Relaxed structures: P-1 Te3SeO8(001) on P-3m1 HfS2(0001)

3 cells of Te3SeO8(001) on 8 of HfS2(0001), with [2-10] along [5-4-10]; the film is strained by +0.4% and −2.7% in the plane and +0.2% along its normal. The learned potential PET-MAD placed the film on the substrate, for up to three pairs of terminations. DFT then relaxed up to 6 Å on each side of the interface, with the rest of the substrate held and the rest of the film rigid, and the same atoms of each slab alone.

The interface (32 Hf, 96 O, 64 S, 12 Se and 36 Te atoms), relaxed in r2SCAN+rVV10:
240
Lattice="-1.8149 9.4306 0 -9.0746 -3.1435 0 0 0 57.6" pbc="T T F"
S -7.261 -2.104 6.692
S -9.076 1.04 6.692
S -5.446 1.04 6.692
S -1.817 1.04 6.692
S -7.261 4.183 6.692
S -3.631 4.183 6.692
S -5.446 7.327 6.692
S -1.817 7.327 6.692
Hf -7.265 -0.014 8.128
Hf -3.635 -0.014 8.128
Hf -9.08 3.13 8.128
Hf -5.45 3.13 8.128
Hf -1.82 3.13 8.128
Hf -7.265 6.273 8.128
Hf -3.635 6.273 8.128
Hf -1.82 9.417 8.128
S -9.078 -1.055 9.563
S -5.448 -1.055 9.563
S -7.263 2.088 9.563
S -3.633 2.088 9.563
S -9.078 5.232 9.563
S -5.448 5.232 9.563
S -1.818 5.232 9.563
S -3.633 8.375 9.563
S -7.26 -2.096 12.574
S -9.075 1.048 12.574
S -5.445 1.048 12.574
S -1.815 1.048 12.574
S -7.26 4.191 12.574
S -3.63 4.191 12.574
S -5.445 7.335 12.574
S -1.815 7.335 12.574
Hf -7.26 0 14.01
Hf -3.63 0 14.01
Hf 0 0 14.01
Hf -9.075 3.143 14.01
Hf -5.445 3.144 14.01
Hf -1.815 3.143 14.01
Hf -7.26 6.287 14.01
Hf -3.63 6.287 14.01
S -9.075 -1.048 15.446
S -5.445 -1.048 15.446
S -7.26 2.096 15.446
S -3.63 2.096 15.446
S -9.075 5.239 15.446
S -5.445 5.239 15.446
S -1.815 5.239 15.446
S -3.63 8.383 15.446
S -7.26 -2.096 18.459
S -9.075 1.048 18.459
S -5.445 1.048 18.459
S -1.815 1.048 18.459
S -7.26 4.191 18.459
S -3.63 4.191 18.459
S -5.445 7.335 18.459
S -1.815 7.335 18.459
Hf -7.26 0 19.895
Hf -3.63 0 19.895
Hf 0 0 19.895
Hf -9.075 3.143 19.895
Hf -5.445 3.144 19.895
Hf -1.815 3.143 19.895
Hf -7.26 6.287 19.895
Hf -3.63 6.287 19.895
S -9.075 -1.048 21.331
S -5.445 -1.048 21.331
S -7.26 2.096 21.331
S -3.63 2.096 21.331
S -9.075 5.239 21.331
S -5.445 5.239 21.331
S -1.815 5.239 21.331
S -3.63 8.383 21.331
S -7.242 -2.066 24.298
S -9.06 1.056 24.337
S -5.423 1.058 24.324
S -1.806 1.077 24.329
S -7.235 4.192 24.312
S -3.594 4.181 24.32
S -1.783 7.346 24.295
S -5.426 7.36 24.304
Hf -9.05 -3.128 25.725
Hf -7.246 6.302 25.727
Hf -3.602 6.295 25.713
Hf -7.238 0.016 25.766
Hf -3.613 0.012 25.767
Hf -9.051 3.161 25.76
Hf -5.421 3.152 25.758
Hf -1.789 3.157 25.797
S -9.043 -1.053 27.205
S -5.43 -1.05 27.191
S -7.233 2.116 27.204
S -3.614 2.101 27.224
S -9.057 5.267 27.167
S -5.412 5.261 27.154
S -1.799 5.274 27.2
S -3.596 8.377 27.162
O -3.906 -0.702 29.999
O -1.521 3.391 30.008
O -8.152 4.463 30.028
Se -8.997 0.805 30.224
Se -2.307 -0.191 30.283
Se -6.564 5.016 30.295
O -8.227 -0.621 30.779
O -5.81 3.569 30.804
O -3.403 7.773 30.803
Te -5.615 -0.999 31.337
Te -3.212 3.176 31.345
Te -9.865 4.218 31.338
O -5.745 0.886 31.388
O -3.33 5.069 31.385
O -9.976 6.113 31.391
O -9.088 1.748 31.637
O -2.425 0.704 31.73
O -6.679 5.922 31.732
Te -8.713 -1.822 32.628
Te -6.305 2.368 32.645
Te -3.882 6.559 32.638
O -4.341 -1.094 32.777
O -1.929 3.098 32.783
O -8.592 4.127 32.785
O -6.862 -1.427 32.871
O -4.452 2.759 32.893
O -2.03 6.944 32.882
Te -3.434 0.144 33.999
Te -1.02 4.331 33.998
Te -7.68 5.377 33.99
O -8.75 -0.163 34.089
O -6.34 4.021 34.098
O -3.914 8.212 34.098
O -5.955 1.141 34.192
O -3.534 5.333 34.19
O -10.193 6.386 34.187
O -4.475 -0.614 35.429
O -2.055 3.577 35.429
O -8.71 4.625 35.429
O -1.653 0.72 35.605
O -8.307 1.768 35.605
O -5.887 5.96 35.605
Te -6.976 0.42 35.668
Te -4.556 4.611 35.668
Te -2.136 8.802 35.668
O -3.504 1.949 36.753
O -10.159 2.997 36.753
O -7.739 7.188 36.753
O -8.457 -2.512 36.867
O -6.037 1.679 36.867
O -3.617 5.871 36.867
Te -1.639 2.438 37.006
Te -8.293 3.485 37.006
Te -5.873 7.677 37.006
O -7.917 -0.117 37.971
O -5.497 4.074 37.971
O -3.077 8.265 37.971
O -4.735 -0.315 38.223
O -2.315 3.876 38.223
O -8.969 4.924 38.223
Te -4.725 1.604 38.275
Te -2.305 5.795 38.275
Te -8.96 6.843 38.275
O -2.119 1.22 38.835
O -8.774 2.268 38.835
O -6.354 6.459 38.835
Se -1.406 -0.249 39.423
Se -8.061 0.799 39.423
Se -5.641 4.99 39.423
O -8.894 -2.918 39.722
O -6.474 1.273 39.722
O -4.054 5.464 39.722
O -6.472 -1.724 41.119
O -4.052 2.468 41.119
O -1.633 6.659 41.119
Se -4.885 -1.26 41.428
Se -2.465 2.932 41.428
Se -9.12 3.979 41.428
O -1.759 1.46 42.016
O -8.413 2.508 42.016
O -5.993 6.699 42.016
Te -8.222 -2.077 42.581
O -8.226 -0.16 42.631
Te -5.802 2.114 42.581
O -5.807 4.031 42.631
Te -3.382 6.306 42.581
O -3.387 8.222 42.631
O -5.031 -0.348 42.884
O -2.611 3.844 42.884
O -9.266 4.892 42.884
Te -2.245 0.238 43.843
Te -8.9 1.286 43.843
Te -6.48 5.477 43.843
O -6.91 -2.144 43.99
O -4.491 2.047 43.99
O -2.071 6.238 43.99
O -0.381 0.72 44.096
O -7.036 1.768 44.096
O -4.616 5.959 44.096
Te -5.957 -0.885 45.18
O -2.203 1.958 45.239
O -8.858 3.006 45.239
Te -3.537 3.306 45.18
Te -10.192 4.354 45.18
O -6.438 7.197 45.239
O -8.462 0.144 45.415
O -6.043 4.336 45.415
O -3.623 8.527 45.415
O -6.993 -1.608 46.653
O -4.573 2.584 46.653
O -2.153 6.775 46.653
O -4.184 -0.349 46.81
O -1.764 3.842 46.81
O -8.418 4.89 46.81
Te -9.47 -0.643 46.865
Te -7.051 3.548 46.865
Te -4.631 7.74 46.865
O -6.037 0.988 47.987
O -3.617 5.179 47.987
O -10.271 6.227 47.987
O -1.912 -0.451 48.106
O -8.566 0.597 48.106
O -6.146 4.788 48.106
Te -4.159 1.348 48.211
Te -1.739 5.54 48.211
Te -8.394 6.587 48.211
O -1.411 1.951 49.213
O -8.066 2.999 49.213
O -5.646 7.191 49.213
O -7.082 -1.358 49.496
Te -7.265 0.533 49.54
O -4.662 2.833 49.496
Te -4.846 4.724 49.54
O -2.242 7.025 49.496
Te -2.426 8.916 49.54
O -4.581 0.186 50.051
O -2.161 4.377 50.051
O -8.816 5.425 50.051
Se -3.913 -1.291 50.621
Se -1.494 2.9 50.621
Se -8.148 3.948 50.621
O -8.956 0.197 50.917
O -6.536 4.388 50.917
O -4.116 8.579 50.917

The strained slab of P-1 Te3SeO8(001) alone (96 O, 12 Se and 36 Te atoms), relaxed in r2SCAN+rVV10:
144
Lattice="-1.8149 9.4306 0 -9.0746 -3.1435 0 0 0 34.56" pbc="T T F"
O -3.94 -0.721 6.822
O -1.519 3.47 6.822
O -8.175 4.518 6.822
Se -2.331 -0.238 7.084
Se -8.985 0.809 7.083
Se -6.566 5 7.083
O -8.277 -0.641 7.662
O -5.856 3.551 7.663
O -3.436 7.743 7.664
Te -5.626 -1.017 8.182
O -5.769 0.872 8.237
Te -3.205 3.173 8.182
Te -9.861 4.221 8.181
O -3.35 5.062 8.237
O -10.006 6.11 8.235
O -2.42 0.713 8.492
O -9.074 1.761 8.49
O -6.654 5.953 8.491
Te -8.723 -1.836 9.491
Te -6.303 2.357 9.492
Te -3.884 6.547 9.492
O -4.336 -1.093 9.616
O -1.916 3.098 9.616
O -8.571 4.145 9.615
O -6.864 -1.452 9.722
O -4.442 2.737 9.722
O -2.024 6.93 9.722
Te -3.425 0.134 10.844
Te -1.005 4.326 10.844
Te -7.66 5.374 10.844
O -8.733 -0.165 10.927
O -6.313 4.027 10.928
O -3.893 8.218 10.927
O -10.155 6.368 11.05
O -5.919 1.129 11.05
O -3.5 5.32 11.05
O -4.443 -0.628 12.283
O -2.023 3.564 12.283
O -8.678 4.611 12.283
Te -6.944 0.406 12.522
O -1.621 0.707 12.459
O -8.275 1.755 12.459
Te -4.524 4.597 12.522
O -5.855 5.946 12.459
Te -2.104 8.789 12.522
O -3.472 1.935 13.607
O -10.127 2.983 13.607
O -7.707 7.175 13.607
O -8.425 -2.526 13.721
O -6.005 1.666 13.721
O -3.585 5.857 13.721
Te -1.607 2.424 13.86
Te -8.261 3.472 13.86
Te -5.841 7.663 13.86
O -7.885 -0.131 14.825
O -5.465 4.06 14.825
O -3.045 8.252 14.825
O -4.702 -0.329 15.077
Te -4.693 1.59 15.129
O -2.283 3.863 15.077
O -8.937 4.91 15.077
Te -2.273 5.781 15.129
Te -8.927 6.829 15.129
O -2.087 1.206 15.689
O -8.742 2.254 15.689
O -6.322 6.445 15.689
Se -1.374 -0.263 16.277
Se -8.029 0.785 16.277
Se -5.609 4.977 16.277
O -8.862 -2.932 16.576
O -6.442 1.259 16.576
O -4.022 5.451 16.576
O -6.44 -1.737 17.973
O -4.02 2.454 17.973
O -1.6 6.645 17.973
Se -4.853 -1.274 18.282
Se -2.433 2.918 18.282
Se -9.088 3.966 18.282
O -1.727 1.446 18.87
O -8.381 2.494 18.87
O -5.961 6.685 18.87
Te -8.189 -2.091 19.436
Te -5.769 2.101 19.436
Te -3.35 6.292 19.436
O -8.194 -0.174 19.485
O -5.775 4.017 19.485
O -3.355 8.209 19.485
O -4.999 -0.361 19.738
O -2.579 3.83 19.738
O -9.234 4.878 19.738
Te -2.213 0.224 20.697
Te -8.868 1.272 20.697
Te -6.448 5.463 20.697
O -6.878 -2.158 20.844
O -4.459 2.033 20.844
O -2.039 6.225 20.844
O -0.349 0.706 20.95
O -7.004 1.754 20.95
O -4.584 5.946 20.95
Te -5.925 -0.899 22.034
Te -3.505 3.292 22.034
Te -10.16 4.34 22.034
O -2.171 1.944 22.093
O -8.826 2.992 22.093
O -6.406 7.184 22.093
O -8.43 0.131 22.269
O -6.01 4.322 22.269
O -3.591 8.514 22.269
O -6.961 -1.621 23.507
O -4.541 2.57 23.507
O -2.121 6.761 23.507
Te -9.438 -0.657 23.719
O -4.151 -0.363 23.664
Te -7.018 3.535 23.719
O -1.732 3.829 23.664
O -8.386 4.876 23.664
Te -4.599 7.726 23.719
O -6.005 0.974 24.841
O -3.585 5.166 24.841
O -10.239 6.213 24.841
O -1.88 -0.464 24.96
O -8.534 0.583 24.96
O -6.114 4.775 24.96
Te -4.127 1.335 25.065
Te -1.707 5.526 25.065
Te -8.362 6.574 25.065
O -1.379 1.938 26.067
O -8.033 2.985 26.067
O -5.614 7.177 26.067
O -7.05 -1.372 26.35
O -4.63 2.82 26.35
O -2.21 7.011 26.35
Te -7.233 0.519 26.394
Te -4.813 4.711 26.394
Te -2.394 8.902 26.394
O -4.549 0.172 26.905
O -2.129 4.363 26.905
O -8.783 5.411 26.905
Se -3.881 -1.305 27.475
Se -1.462 2.886 27.475
Se -8.116 3.934 27.475
O -8.924 0.183 27.771
O -6.504 4.374 27.771
O -4.084 8.566 27.771
